Relaxed point defects in TeBe4O7 (P63mc)

Each is one defect in a periodic cell, named by the atoms that it adds and removes. Nearby atoms may have rearranged, and its site needn't be the most stable one. Unless it was free, the lattice is the bulk crystal's, which may come from another functional.

O in place of one Te atom (Be32O57Te7, charge -3, atomic moments summing to 2.6 μB), loosely relaxed in r2SCAN:
96
Lattice="-5.3658 0 8.7441 -5.3658 0 -8.7441 -5.3658 -9.2939 0" pbc="T T T"
Be -10.715 -9.257 -8.22
Be -8.143 -4.705 -8.245
Be -10.749 -7.757 -6.063
Be -9.386 -5.419 -6.079
Be -8.039 -3.12 -6.014
Be -6.68 -0.763 -6.011
O -6.716 -2.312 -5.475
O -9.402 -6.96 -5.443
O -8.031 -4.634 -5.449
O -5.359 -0.034 -5.422
Te -8.056 -7.734 -4.373
Te -5.366 -3.098 -4.359
Be -8.046 -4.632 -3.852
Be -5.366 -0.007 -3.827
O -8.046 -6.17 -3.256
O -9.379 -3.877 -3.268
O -6.761 -3.833 -3.288
O -12.055 -8.537 -3.243
O -9.394 -8.527 -3.24
O -5.363 -1.533 -3.241
Be -6.668 -8.562 -1.63
Be -12.081 -8.508 -1.607
Be -9.378 -8.514 -1.602
Be -8.065 -6.141 -1.617
Be -9.384 -3.867 -1.627
Be -6.661 -3.875 -1.605
Be -4.055 -3.91 -1.618
Be -5.359 -1.56 -1.603
O -6.765 -7.008 -1.175
O -5.362 -4.472 -1.22
O -10.72 -9.288 -1.097
O -8.029 -9.271 -1.084
O -12.037 -6.968 -1.111
O -9.359 -6.971 -1.078
O -10.733 -4.62 -1.119
O -8.065 -4.628 -1.124
O -9.411 -2.333 -1.114
O -6.703 -2.302 -1.083
O -4.006 -2.295 -1.105
O -8.03 -0.01 -1.092
O -5.913 -6.52 -0.22
Te -10.741 -6.177 0.007
Te -8.052 -1.551 0.007
Te -2.669 -1.567 0.006
Be -10.727 -9.291 0.532
Be -8.014 -4.653 0.527
O -10.726 -7.765 1.111
O -12.099 -5.417 1.103
O -9.443 -5.364 1.104
O -8.084 -3.09 1.106
O -2.683 -3.123 1.102
O -9.4 -0.806 1.11
O -6.681 -0.756 1.118
O -4.038 -0.766 1.111
O -1.311 -0.847 1.101
O -5.393 -7.954 1.213
O -6.904 -5.356 1.199
O -3.951 -5.379 1.156
Be -10.722 -7.743 2.738
Be -12.094 -5.406 2.732
Be -9.376 -5.404 2.732
Be -6.723 -5.433 2.667
Be -8.058 -3.115 2.732
Be -9.41 -0.765 2.741
Be -6.703 -0.769 2.738
Be -4.011 -0.764 2.739
O -2.666 -0.005 3.248
O -10.728 -9.292 3.252
O -12.049 -6.958 3.276
O -9.404 -6.954 3.262
O -6.672 -6.957 3.326
O -10.739 -4.664 3.278
O -5.362 -4.657 3.282
O -8.077 -4.622 3.29
O -9.382 -2.309 3.271
O -6.727 -2.308 3.264
O -3.997 -2.306 3.273
O -8.047 -0.018 3.279
Te -8.034 -7.731 4.378
Te -5.367 -3.108 4.355
Be -8.048 -4.639 4.883
Be -5.351 -0.005 4.881
O -9.383 -8.581 5.427
O -8.012 -6.155 5.443
O -9.344 -3.845 5.446
O -12.051 -8.528 5.467
O -6.722 -3.866 5.47
O -5.372 -1.535 5.458
Be -9.369 -8.478 7.123
Be -8.101 -6.2 7.117
Be -6.726 -3.881 7.112
Be -5.358 -1.543 7.108
O -9.236 -7.058 7.504
O -8.031 -4.636 7.609
O -6.681 -2.335 7.626
O -5.357 -0.021 7.61

O in place of one Te atom (Be32O57Te7, charge +1, atomic moments summing to 2.3 μB), loosely relaxed in r2SCAN:
96
Lattice="-5.3658 0 8.7441 -5.3658 0 -8.7441 -5.3658 -9.2939 0" pbc="T T T"
Be -7.982 -4.597 -8.29
Be -5.364 -0.03 -8.243
Be -10.729 -7.818 -5.976
Be -8.061 -3.119 -6.012
Be -6.701 -0.784 -6
Be -9.429 -5.444 -5.838
O -9.4 -6.997 -5.503
O -8.073 -4.668 -5.503
O -6.728 -2.332 -5.51
O -5.364 -0.05 -5.441
Te -8.033 -7.766 -4.377
Te -5.364 -3.101 -4.408
Be -8.063 -4.646 -3.868
Be -5.364 -0.029 -3.837
O -12.056 -8.528 -3.272
O -9.402 -8.531 -3.273
O -8.07 -6.17 -3.301
O -9.368 -3.862 -3.253
O -6.762 -3.851 -3.334
O -5.365 -1.558 -3.269
Be -8.088 -6.192 -1.674
Be -6.745 -3.845 -1.712
Be -3.984 -3.845 -1.712
Be -6.707 -8.554 -1.649
Be -12.063 -8.532 -1.639
Be -9.397 -8.532 -1.641
Be -9.391 -3.866 -1.631
Be -5.364 -1.565 -1.632
O -5.364 -4.617 -1.529
O -13.404 -9.292 -1.112
O -8.056 -9.291 -1.111
O -6.909 -7.077 -1.089
O -12.07 -6.984 -1.116
O -9.391 -6.984 -1.119
O -10.729 -4.627 -1.08
O -8.047 -4.642 -1.131
O -6.688 -2.351 -1.094
O -4.038 -2.35 -1.095
O -9.405 -2.338 -1.088
O -5.364 -0.015 -1.124
Te -10.729 -6.211 -0.003
Te -8.038 -1.55 0
Te -2.69 -1.547 0.001
O -5.362 -5.439 0.494
Be -8.111 -4.597 0.453
Be -5.365 -0.01 0.51
O -10.728 -7.767 1.102
O -12.132 -5.44 1.092
O -9.322 -5.445 1.091
O -8.032 -3.138 1.093
O -2.695 -3.138 1.093
O -9.399 -0.775 1.101
O -6.684 -0.777 1.103
O -4.047 -0.781 1.103
O -1.331 -0.77 1.102
O -5.365 -7.882 1.18
O -6.516 -5.262 1.202
O -4.206 -5.272 1.201
Be -10.729 -7.762 2.74
Be -12.087 -5.438 2.739
Be -9.371 -5.438 2.738
Be -8.033 -3.119 2.732
Be -9.393 -0.785 2.744
Be -6.698 -0.783 2.737
Be -4.03 -0.784 2.737
Be -6.663 -5.443 2.906
O -6.694 -6.997 3.238
O -10.729 -4.673 3.234
O -8.02 -4.668 3.242
O -9.365 -2.332 3.236
O -12.056 -6.972 3.264
O -9.404 -6.972 3.267
O -6.712 -2.334 3.263
O -4.015 -2.334 3.265
O -8.044 -0.036 3.272
O -5.364 -0.011 3.251
O -2.684 -0.036 3.273
O -5.363 -4.709 3.421
Te -8.056 -7.764 4.367
Te -5.364 -3.069 4.405
Be -10.729 -9.291 4.879
Be -8.031 -4.646 4.877
O -8.023 -6.17 5.445
O -9.335 -3.855 5.411
O -12.039 -8.527 5.465
O -9.418 -8.529 5.465
O -6.728 -3.859 5.491
O -5.364 -1.515 5.488
Be -9.387 -8.555 7.095
Be -8.006 -6.191 7.071
Be -6.703 -3.866 7.114
Be -5.364 -1.543 7.126
O -8.047 -4.642 7.614
O -5.364 -0.017 7.618
O -9.186 -7.077 7.656
O -6.687 -2.338 7.659

Be in place of one O atom (Be33O55Te8, charge +2), loosely relaxed in r2SCAN:
96
Lattice="-5.3658 0 8.7441 -5.3658 0 -8.7441 -5.3658 -9.2939 0" pbc="T T T"
Be -7.989 -4.628 -8.26
Be -5.371 -0.041 -8.255
Be -9.368 -4.996 -6.19
Be -10.995 -7.925 -6.133
Be -7.986 -3.057 -6.006
Be -6.688 -0.83 -6.033
O -8.014 -4.624 -5.515
O -6.685 -2.308 -5.468
O -5.361 -0.029 -5.498
Te -8.057 -7.599 -4.577
Te -5.321 -3.119 -4.381
Be -5.34 -0.147 -3.874
Be -8.016 -4.625 -3.839
Be -11.042 -7.351 -3.59
O -12.117 -8.488 -3.254
O -9.794 -8.248 -3.253
O -6.683 -3.858 -3.278
O -9.349 -3.834 -3.267
O -5.308 -1.548 -3.258
O -8.014 -6.086 -3.241
Be -6.764 -8.503 -1.685
Be -8.02 -6.151 -1.659
Be -9.458 -8.489 -1.621
Be -9.36 -3.854 -1.624
Be -6.704 -3.863 -1.634
Be -4.007 -3.879 -1.632
Be -5.369 -1.555 -1.608
Be -12.11 -8.557 -1.522
O -8.105 -9.289 -1.183
O -12.016 -6.959 -1.205
O -13.447 -9.271 -1.1
O -9.338 -6.963 -1.087
O -6.717 -6.98 -1.088
O -10.707 -4.626 -1.127
O -8.024 -4.623 -1.093
O -5.356 -4.626 -1.081
O -4.054 -2.35 -1.093
O -9.416 -2.32 -1.104
O -6.702 -2.323 -1.124
O -5.397 -0.013 -1.097
Te -10.689 -6.172 -0.013
Te -5.37 -6.193 -0.003
Te -8.053 -1.566 0.001
Te -2.698 -1.543 -0.023
Be -8.027 -4.637 0.524
Be -5.369 -0.016 0.517
O -10.726 -7.762 1.051
O -5.351 -7.772 1.132
O -12.066 -5.407 1.064
O -9.348 -5.395 1.095
O -3.963 -5.448 1.098
O -8.018 -3.123 1.111
O -2.674 -3.111 1.1
O -9.422 -0.783 1.085
O -6.687 -0.779 1.081
O -4.038 -0.764 1.094
O -1.345 -0.746 1.089
O -6.701 -5.464 1.163
Be -10.711 -7.753 2.657
Be -12.008 -5.391 2.699
Be -9.341 -5.374 2.704
Be -8.007 -3.105 2.741
Be -9.331 -0.797 2.714
Be -6.704 -0.788 2.712
Be -4.045 -0.78 2.714
Be -6.623 -5.369 2.774
O -10.724 -9.279 3.232
O -9.312 -6.96 3.152
O -11.891 -6.891 3.229
O -10.678 -4.648 3.242
O -8.018 -0.098 3.241
O -8.025 -9.28 3.259
O -7.986 -4.667 3.264
O -5.293 -4.65 3.281
O -9.338 -2.33 3.278
O -6.668 -2.34 3.252
O -3.972 -2.296 3.277
O -6.376 -6.945 3.616
Te -8.194 -7.777 4.396
Te -5.337 -3.047 4.398
Be -10.874 -9.273 4.857
Be -8.027 -4.627 4.887
O -12.187 -8.474 5.404
O -9.523 -8.508 5.488
O -8.044 -6.203 5.466
O -9.342 -3.899 5.479
O -6.681 -3.911 5.466
O -5.409 -1.487 5.479
Be -9.437 -8.525 7.147
Be -8.046 -6.191 7.133
Be -6.692 -3.869 7.107
Be -5.38 -1.53 7.115
O -10.777 -9.279 7.617
O -8.03 -4.653 7.616
O -6.699 -2.33 7.636
O -9.355 -6.987 7.679

Be in place of one O atom (Be33O55Te8, charge +4), loosely relaxed in r2SCAN:
96
Lattice="-5.3658 0 8.7441 -5.3658 0 -8.7441 -5.3658 -9.2939 0" pbc="T T T"
Be -5.34 -0.053 -8.257
Be -7.981 -4.606 -8.241
Be -10.662 -7.74 -6.094
Be -9.386 -5.414 -5.989
Be -8.039 -3.089 -6.01
Be -6.674 -0.768 -6.032
O -10.731 -9.241 -5.524
O -8.05 -4.641 -5.509
O -6.734 -2.277 -5.46
O -9.462 -6.925 -5.439
Te -8.058 -7.723 -4.357
Te -5.381 -3.042 -4.352
Be -10.674 -9.287 -3.888
Be -8.034 -4.631 -3.87
O -12.004 -8.486 -3.316
O -9.399 -8.511 -3.266
O -8.023 -6.154 -3.262
O -9.372 -3.872 -3.292
O -6.715 -3.868 -3.261
O -5.364 -1.491 -3.264
Be -9.36 -3.828 -1.696
Be -12.026 -8.551 -1.645
Be -6.699 -8.552 -1.634
Be -9.364 -8.545 -1.646
Be -8.034 -6.151 -1.647
Be -6.71 -3.842 -1.634
Be -3.979 -3.825 -1.619
Be -5.336 -1.535 -1.632
O -13.371 -9.292 -1.161
O -12.047 -6.994 -1.159
O -10.705 -9.29 -1.118
O -8.025 -9.264 -1.091
O -9.324 -6.979 -1.09
O -8.043 -4.618 -1.097
O -9.372 -2.322 -1.106
O -6.652 -2.336 -1.075
O -4.011 -2.321 -1.101
O -6.716 -6.938 -0.981
O -10.656 -4.606 -1.015
O -5.357 -4.629 -1.045
Te -5.132 -6.277 -0.167
Te -10.734 -6.244 -0.057
Te -8.015 -1.523 -0.015
Te -2.655 -1.548 0.002
Be -8.362 -4.42 0.412
Be -5.335 -0.044 0.502
O -5.292 -7.731 1.035
O -10.611 -7.757 1.099
O -12.014 -5.426 1.09
O -4.001 -5.419 1.08
O -8.046 -3.121 1.124
O -2.649 -3.117 1.098
O -9.377 -0.756 1.084
O -4.018 -0.764 1.098
O -6.679 -0.743 1.098
O -1.309 -0.732 1.093
O -9.043 -5.633 1.18
Be -8.361 -6.915 1.924
Be -10.83 -7.765 2.727
Be -12.077 -5.408 2.747
Be -4.059 -0.786 2.717
Be -9.381 -0.746 2.728
Be -6.718 -0.745 2.736
Be -8.04 -3.039 2.779
O -6.929 -6.911 2.864
Be -9.417 -5.267 2.874
O -10.743 -9.274 3.249
O -8.054 -9.242 3.188
O -9.356 -6.966 3.172
Be -6.711 -5.373 3.228
O -13.418 -9.268 3.261
O -12.07 -6.942 3.262
O -5.387 -4.656 3.267
O -10.74 -4.615 3.259
O -8.051 -4.583 3.33
O -9.379 -2.284 3.282
O -6.717 -2.284 3.28
O -4.008 -2.3 3.259
Te -8.065 -7.815 4.422
Te -5.352 -3.042 4.383
Be -5.425 0 4.876
Be -8.071 -4.525 4.963
O -9.43 -8.538 5.45
O -7.938 -6.168 5.376
O -12.047 -8.476 5.491
O -9.404 -3.874 5.505
O -6.686 -3.874 5.496
O -5.362 -1.498 5.483
Be -7.924 -6.161 7.023
Be -9.347 -8.614 7.065
Be -6.67 -3.838 7.134
Be -5.347 -1.538 7.113
O -9.235 -7.021 7.482
O -10.702 -9.28 7.616
O -8.007 -4.655 7.609
O -6.654 -2.325 7.656

Be in place of one O atom (Be33O55Te8, charge -2), loosely relaxed in r2SCAN:
96
Lattice="-5.3658 0 8.7441 -5.3658 0 -8.7441 -5.3658 -9.2939 0" pbc="T T T"
Be -8.009 -4.709 -8.214
Be -5.428 -0.094 -8.197
O -9.009 -5.804 -7.732
Be -9.327 -5.533 -6.228
Be -10.746 -7.798 -5.968
Be -8.089 -3.084 -5.997
Be -6.715 -0.795 -5.957
O -8.083 -4.649 -5.508
O -6.703 -2.347 -5.459
O -9.477 -6.941 -5.417
O -5.394 -0.02 -5.422
Te -8.069 -7.737 -4.38
Te -5.334 -3.119 -4.357
Be -8.052 -4.633 -3.855
Be -10.724 -9.282 -3.83
O -8.05 -6.174 -3.3
O -6.656 -3.95 -3.255
O -5.26 -1.513 -3.326
O -12.066 -8.524 -3.231
O -9.42 -8.49 -3.249
O -9.257 -3.879 -3.214
Be -6.746 -8.553 -1.674
Be -8.029 -6.191 -1.675
Be -9.39 -3.824 -1.681
Be -5.373 -1.482 -1.688
Be -12.118 -8.515 -1.58
Be -9.397 -8.492 -1.621
Be -6.697 -3.731 -1.611
Be -4.073 -3.79 -1.495
O -6.7 -2.194 -1.35
O -6.787 -7.053 -1.221
O -9.534 -2.351 -1.17
O -4.023 -2.228 -1.151
O -8.07 -9.266 -1.081
O -13.477 -9.227 -1.081
O -10.736 -9.233 -1.124
O -9.385 -6.943 -1.114
O -10.734 -4.634 -1.096
O -8.027 -4.638 -1.11
O -12.143 -6.97 -1.019
O -5.401 -4.204 -0.633
Te -10.727 -6.171 -0.002
Te -8.079 -1.525 0.025
Te -2.719 -1.547 0.02
Te -5.405 -6.38 0.082
Be -8.249 -4.604 0.413
Be -10.727 -9.226 0.52
Be -5.884 -4.046 0.986
O -10.642 -7.69 1.118
O -9.32 -5.406 1.133
O -11.957 -5.276 1.13
O -2.814 -3.151 1.096
O -4.054 -0.724 1.098
O -6.65 -0.523 1.11
O -5.46 -7.934 1.19
O -1.381 -0.832 1.154
O -9.53 -0.71 1.171
O -7.362 -3.765 1.252
O -5.432 -4.837 2.31
Be -7.902 -3.179 2.749
Be -9.421 -0.789 2.729
Be -6.721 -0.699 2.676
Be -4.028 -0.738 2.736
Be -10.734 -7.728 2.751
Be -12.074 -5.391 2.751
Be -9.349 -5.416 2.809
Be -6.684 -5.424 2.997
O -12.084 -6.947 3.233
O -9.356 -2.41 3.188
O -6.802 -2.178 3.18
O -13.467 -9.274 3.268
O -8.032 -9.251 3.261
O -10.724 -9.245 3.261
O -9.404 -6.947 3.31
O -6.692 -6.933 3.328
O -10.705 -4.701 3.31
O -3.909 -2.193 3.265
O -8.012 -4.686 3.423
Te -8.072 -7.754 4.431
Te -5.366 -3.113 4.367
Be -5.404 -0.037 4.863
Be -8.07 -4.632 5.055
O -12.087 -8.561 5.432
O -9.436 -8.575 5.47
O -8.068 -6.214 5.547
O -5.438 -1.527 5.457
O -9.446 -3.928 5.585
O -6.84 -3.867 5.623
Be -9.454 -8.567 7.106
Be -5.417 -1.575 7.089
Be -8.118 -6.199 7.185
Be -6.762 -3.869 7.158
O -9.491 -7 7.548
O -5.424 -0.026 7.634
O -8.103 -4.65 7.674
O -6.731 -2.338 7.707

Be in place of one O atom (Be33O55Te8, charge -4), loosely relaxed in r2SCAN:
96
Lattice="-5.3658 0 8.7441 -5.3658 0 -8.7441 -5.3658 -9.2939 0" pbc="T T T"
Be -5.353 -0.1 -8.253
Be -7.941 -4.615 -8.219
O -10.624 -8.018 -7.591
O -9.118 -5.393 -7.604
Be -11.029 -8.121 -6.202
Be -9.223 -4.99 -6.216
Be -8.007 -3.003 -5.979
Be -6.76 -0.852 -5.976
O -7.956 -4.555 -5.453
O -6.689 -2.329 -5.424
O -5.396 -0.131 -5.423
Be -10.341 -6.437 -4.809
Te -8.223 -7.665 -4.476
Te -5.339 -3.117 -4.335
Be -8.065 -4.565 -3.802
Be -5.443 -0.042 -3.77
O -8.18 -6.085 -3.255
O -9.504 -8.543 -3.212
O -6.695 -3.897 -3.25
O -9.247 -3.765 -3.165
O -5.344 -1.569 -3.216
O -12.09 -8.679 -3.145
Be -6.757 -8.506 -1.723
Be -8.051 -6.184 -1.658
Be -12.087 -8.55 -1.6
Be -9.418 -8.535 -1.624
Be -9.337 -3.866 -1.624
Be -6.68 -3.879 -1.616
Be -3.995 -3.871 -1.621
Be -5.364 -1.557 -1.597
O -6.815 -7.033 -1.266
O -12.051 -6.978 -1.074
O -9.365 -6.995 -1.077
O -8.012 -4.65 -1.065
O -10.698 -4.642 -1.119
O -5.335 -4.495 -1.144
O -9.428 -2.329 -1.089
O -6.703 -2.327 -1.1
O -4.021 -2.326 -1.098
O -8.085 -0.003 -1.062
O -5.371 -0.022 -1.08
O -2.694 -0.005 -1.136
Te -10.701 -6.189 0.013
Te -5.336 -6.22 -0.048
Te -8.061 -1.573 0.013
Te -2.678 -1.544 -0.001
Be -10.748 -9.286 0.512
Be -8.015 -4.662 0.562
O -4.064 -0.741 1.046
O -10.765 -7.773 1.084
O -9.356 -5.397 1.105
O -11.978 -5.33 1.121
O -8.061 -3.133 1.104
O -2.622 -3.092 1.114
O -9.448 -0.903 1.116
O -1.315 -0.814 1.106
O -6.705 -0.735 1.071
O -6.813 -5.353 1.241
Be -10.815 -7.708 2.715
Be -6.621 -5.474 2.732
Be -4.012 -0.766 2.685
Be -6.779 -0.72 2.701
Be -12.028 -5.388 2.758
Be -9.371 -5.426 2.756
Be -8.031 -3.103 2.755
Be -9.41 -0.832 2.75
O -3.928 -2.246 3.149
O -2.681 -0.092 3.134
O -13.501 -9.264 3.162
O -10.775 -9.27 3.218
O -12.147 -6.918 3.195
O -9.631 -6.869 3.213
O -6.902 -2.161 3.207
O -5.092 -5.086 3.336
O -7.971 -4.676 3.332
O -10.702 -4.635 3.28
O -9.385 -2.351 3.287
O -6.223 -7.01 3.352
Te -8.174 -7.749 4.43
Te -5.416 -2.994 4.404
Be -10.848 -9.247 4.845
Be -8.001 -4.634 4.975
O -12.204 -8.498 5.359
O -9.562 -8.562 5.508
O -9.355 -3.87 5.491
O -5.452 -1.418 5.52
O -7.999 -6.062 5.593
O -6.821 -3.818 5.62
Be -9.421 -8.53 7.106
Be -8.019 -6.178 7.132
Be -6.714 -3.875 7.146
Be -5.381 -1.518 7.108
O -9.239 -7.056 7.57
O -5.407 -0.001 7.628
O -8.025 -4.624 7.699
O -6.661 -2.333 7.689

Be in place of one O atom (Be33O55Te8, charge +3, atomic moments summing to 0.8 μB), loosely relaxed in r2SCAN:
96
Lattice="-5.3658 0 8.7441 -5.3658 0 -8.7441 -5.3658 -9.2939 0" pbc="T T T"
Be -7.993 -4.63 -8.266
Be -5.357 -0.05 -8.245
Be -11.07 -7.938 -6.171
Be -9.391 -4.939 -6.224
Be -7.992 -3.049 -6.006
Be -6.701 -0.838 -6.039
O -8.035 -4.621 -5.519
O -6.695 -2.307 -5.461
O -5.379 -0.024 -5.512
Te -7.949 -7.676 -4.437
Te -5.329 -3.12 -4.374
Be -8.031 -4.596 -3.864
Be -5.368 -0.148 -3.897
Be -11.028 -7.318 -3.645
O -12.069 -8.467 -3.263
O -9.726 -8.213 -3.348
O -8.034 -6.115 -3.275
O -9.356 -3.85 -3.273
O -6.696 -3.866 -3.283
O -5.315 -1.541 -3.266
Be -9.433 -8.493 -1.581
Be -6.733 -8.521 -1.615
Be -8.032 -6.165 -1.625
Be -9.365 -3.859 -1.626
Be -6.704 -3.864 -1.638
Be -4.01 -3.88 -1.636
Be -5.364 -1.556 -1.616
Be -12.1 -8.548 -1.524
O -8.093 -9.287 -1.173
O -12.025 -6.96 -1.186
O -13.43 -9.278 -1.099
O -9.355 -6.963 -1.112
O -6.724 -6.983 -1.094
O -10.712 -4.631 -1.129
O -8.026 -4.637 -1.107
O -5.359 -4.629 -1.09
O -9.407 -2.328 -1.096
O -6.693 -2.325 -1.119
O -4.05 -2.348 -1.102
O -5.378 -0.002 -1.116
Te -10.7 -6.17 -0.01
Te -5.366 -6.193 -0.017
Te -8.042 -1.569 -0.003
Te -2.698 -1.554 -0.028
Be -8.027 -4.64 0.521
Be -5.366 -0.012 0.514
O -10.722 -7.759 1.057
O -5.355 -7.771 1.118
O -3.966 -5.454 1.092
O -12.071 -5.403 1.071
O -9.348 -5.403 1.091
O -8.008 -3.125 1.11
O -2.685 -3.115 1.103
O -9.406 -0.779 1.093
O -6.692 -0.761 1.095
O -4.035 -0.759 1.091
O -1.344 -0.754 1.089
O -6.709 -5.475 1.151
Be -10.709 -7.757 2.655
Be -12.035 -5.372 2.692
Be -9.353 -5.37 2.701
Be -8.015 -3.102 2.737
Be -9.374 -0.801 2.705
Be -6.69 -0.781 2.713
Be -4.043 -0.777 2.707
Be -6.637 -5.359 2.756
O -10.725 -9.276 3.245
O -8.025 -9.259 3.247
O -9.347 -6.952 3.181
O -11.952 -6.905 3.228
O -10.696 -4.648 3.238
O -7.997 -4.663 3.258
O -5.313 -4.63 3.267
O -9.348 -2.321 3.272
O -6.694 -2.309 3.272
O -3.985 -2.292 3.274
O -8.054 -0.045 3.284
O -6.382 -6.934 3.596
Te -8.195 -7.766 4.402
Te -5.347 -3.045 4.406
Be -8.031 -4.623 4.882
Be -5.427 -0.018 4.878
O -12.115 -8.52 5.466
O -9.487 -8.528 5.499
O -8.024 -6.201 5.466
O -9.35 -3.9 5.472
O -6.685 -3.912 5.462
O -5.386 -1.5 5.493
Be -8.046 -6.191 7.136
Be -6.696 -3.871 7.104
Be -5.369 -1.542 7.132
Be -9.417 -8.532 7.163
O -10.757 -9.29 7.637
O -8.033 -4.653 7.613
O -6.695 -2.333 7.639
O -9.355 -6.991 7.676

Be in place of one O atom (Be33O55Te8, charge +1, atomic moments summing to 0.9 μB), loosely relaxed in r2SCAN:
96
Lattice="-5.3658 0 8.7441 -5.3658 0 -8.7441 -5.3658 -9.2939 0" pbc="T T T"
Be -7.993 -4.624 -8.251
Be -5.376 -0.045 -8.256
Be -9.374 -4.976 -6.193
Be -10.851 -7.888 -6.105
Be -7.996 -3.041 -5.989
Be -6.717 -0.809 -6.026
O -8.023 -4.614 -5.507
O -6.68 -2.312 -5.469
O -5.363 -0.039 -5.492
O -11.357 -6.821 -5.121
Te -8.082 -7.611 -4.574
Te -5.328 -3.121 -4.368
Be -5.376 -0.144 -3.85
Be -8.029 -4.626 -3.836
Be -10.963 -7.358 -3.671
O -9.72 -8.288 -3.253
O -6.693 -3.864 -3.272
O -9.354 -3.824 -3.267
O -5.319 -1.559 -3.251
O -12.028 -8.479 -3.232
O -8.038 -6.088 -3.24
Be -6.761 -8.506 -1.696
Be -8.031 -6.159 -1.66
Be -12.097 -8.551 -1.566
Be -9.451 -8.502 -1.629
Be -9.366 -3.864 -1.626
Be -6.705 -3.874 -1.632
Be -4.01 -3.886 -1.631
Be -5.37 -1.56 -1.607
O -12.047 -6.964 -1.154
O -2.731 -0.003 -1.185
O -13.444 -9.288 -1.119
O -9.353 -6.969 -1.095
O -6.724 -6.987 -1.089
O -10.712 -4.636 -1.134
O -8.026 -4.631 -1.087
O -5.359 -4.635 -1.071
O -4.055 -2.356 -1.092
O -9.419 -2.328 -1.102
O -6.702 -2.335 -1.116
O -5.39 -0.021 -1.099
Te -10.702 -6.183 -0.01
Te -5.366 -6.217 -0.004
Te -8.052 -1.568 -0.002
Te -2.704 -1.542 -0.028
Be -8.019 -4.654 0.536
Be -5.379 -0.016 0.508
O -10.745 -7.771 1.043
O -5.335 -7.795 1.121
O -3.957 -5.467 1.103
O -12.055 -5.375 1.069
O -9.353 -5.396 1.087
O -8.004 -3.132 1.111
O -2.692 -3.105 1.11
O -9.429 -0.803 1.081
O -6.696 -0.781 1.081
O -4.055 -0.772 1.079
O -1.346 -0.757 1.08
O -6.697 -5.497 1.176
Be -10.763 -7.747 2.651
Be -12.024 -5.386 2.701
Be -9.36 -5.396 2.707
Be -7.998 -3.13 2.748
Be -9.35 -0.819 2.72
Be -6.724 -0.78 2.719
Be -4.047 -0.774 2.708
Be -6.552 -5.408 2.816
O -10.746 -9.28 3.227
O -11.967 -6.895 3.185
O -9.477 -6.928 3.164
O -10.694 -4.638 3.242
O -5.294 -4.513 3.207
O -8.044 -0.096 3.235
O -2.695 -0.073 3.236
O -7.972 -4.707 3.268
O -9.341 -2.352 3.273
O -6.698 -2.313 3.272
O -3.978 -2.277 3.289
Te -8.234 -7.753 4.362
Te -5.345 -3.017 4.407
Be -10.873 -9.249 4.854
Be -8.026 -4.653 4.902
O -12.197 -8.468 5.396
O -9.531 -8.504 5.483
O -8.054 -6.147 5.519
O -9.347 -3.89 5.482
O -6.678 -3.897 5.464
O -5.414 -1.465 5.486
Be -9.432 -8.529 7.126
Be -8.046 -6.183 7.127
Be -6.695 -3.872 7.103
Be -5.382 -1.528 7.116
O -10.776 -9.282 7.616
O -8.033 -4.64 7.634
O -6.697 -2.333 7.641
O -9.359 -6.994 7.68

Be in place of one O atom (Be33O55Te8, charge -1, atomic moments summing to 0.9 μB), loosely relaxed in r2SCAN:
96
Lattice="-5.3658 0 8.7441 -5.3658 0 -8.7441 -5.3658 -9.2939 0" pbc="T T T"
Be -8.008 -4.705 -8.214
Be -5.399 -0.123 -8.207
O -9.027 -5.777 -7.727
Be -9.355 -5.51 -6.23
Be -10.724 -7.807 -5.974
Be -8.093 -3.082 -5.993
Be -6.71 -0.8 -5.958
O -8.101 -4.644 -5.5
O -6.706 -2.348 -5.451
O -9.49 -6.92 -5.403
O -5.377 -0.034 -5.433
Te -8.072 -7.728 -4.379
Te -5.348 -3.125 -4.346
Be -10.724 -9.289 -3.835
Be -8.06 -4.638 -3.843
O -9.414 -8.508 -3.254
O -8.054 -6.178 -3.284
O -5.303 -1.519 -3.302
O -12.058 -8.512 -3.25
O -9.244 -3.86 -3.185
O -6.666 -3.947 -3.231
Be -6.74 -8.569 -1.683
Be -8.022 -6.216 -1.657
Be -9.378 -3.863 -1.663
Be -5.359 -1.477 -1.68
Be -12.088 -8.473 -1.617
Be -9.387 -8.503 -1.623
Be -6.708 -3.77 -1.602
Be -4.078 -3.793 -1.489
O -6.731 -2.196 -1.306
O -6.778 -7.077 -1.221
O -8.061 -9.283 -1.088
O -13.466 -9.184 -1.103
O -10.741 -9.238 -1.123
O -9.385 -6.96 -1.096
O -8.024 -4.659 -1.089
O -10.724 -4.632 -1.089
O -9.472 -2.365 -1.094
O -4.027 -2.233 -1.141
O -12.135 -6.954 -1.04
O -5.431 -4.193 -0.618
Te -10.729 -6.175 0.005
Te -8.051 -1.456 -0.049
Te -2.704 -1.55 0.02
Te -5.398 -6.397 0.098
Be -8.293 -4.556 0.424
Be -10.715 -9.241 0.514
Be -5.946 -3.97 0.962
O -10.693 -7.715 1.116
O -9.317 -5.409 1.14
O -11.958 -5.283 1.131
O -2.799 -3.145 1.097
O -1.358 -0.828 1.149
O -4.046 -0.721 1.094
O -6.653 -0.638 1.094
O -5.34 -7.973 1.18
O -7.459 -3.551 1.185
O -9.478 -0.828 1.154
O -5.516 -4.803 2.244
Be -6.726 -0.72 2.711
Be -4.025 -0.743 2.734
Be -10.745 -7.73 2.755
Be -12.086 -5.39 2.755
Be -9.362 -5.415 2.81
Be -7.928 -3.143 2.793
Be -9.403 -0.808 2.755
Be -6.695 -5.433 2.999
O -13.466 -9.252 3.228
O -10.734 -9.257 3.249
O -12.087 -6.942 3.244
O -9.356 -2.397 3.231
O -6.805 -2.179 3.244
O -8.03 -9.261 3.259
O -9.41 -6.95 3.295
O -6.693 -6.944 3.293
O -10.715 -4.694 3.315
O -3.922 -2.2 3.259
O -8.014 -4.673 3.391
Te -8.072 -7.749 4.405
Te -5.355 -3.132 4.377
Be -5.399 -0.052 4.861
Be -8.073 -4.626 5.045
O -12.091 -8.585 5.423
O -9.436 -8.568 5.456
O -8.062 -6.209 5.526
O -5.385 -1.548 5.479
O -9.452 -3.933 5.589
O -6.842 -3.864 5.618
Be -9.466 -8.529 7.076
Be -5.397 -1.581 7.101
Be -8.116 -6.186 7.168
Be -6.762 -3.872 7.154
O -9.488 -6.981 7.537
O -5.397 -0.039 7.632
O -8.105 -4.645 7.673
O -6.704 -2.344 7.711
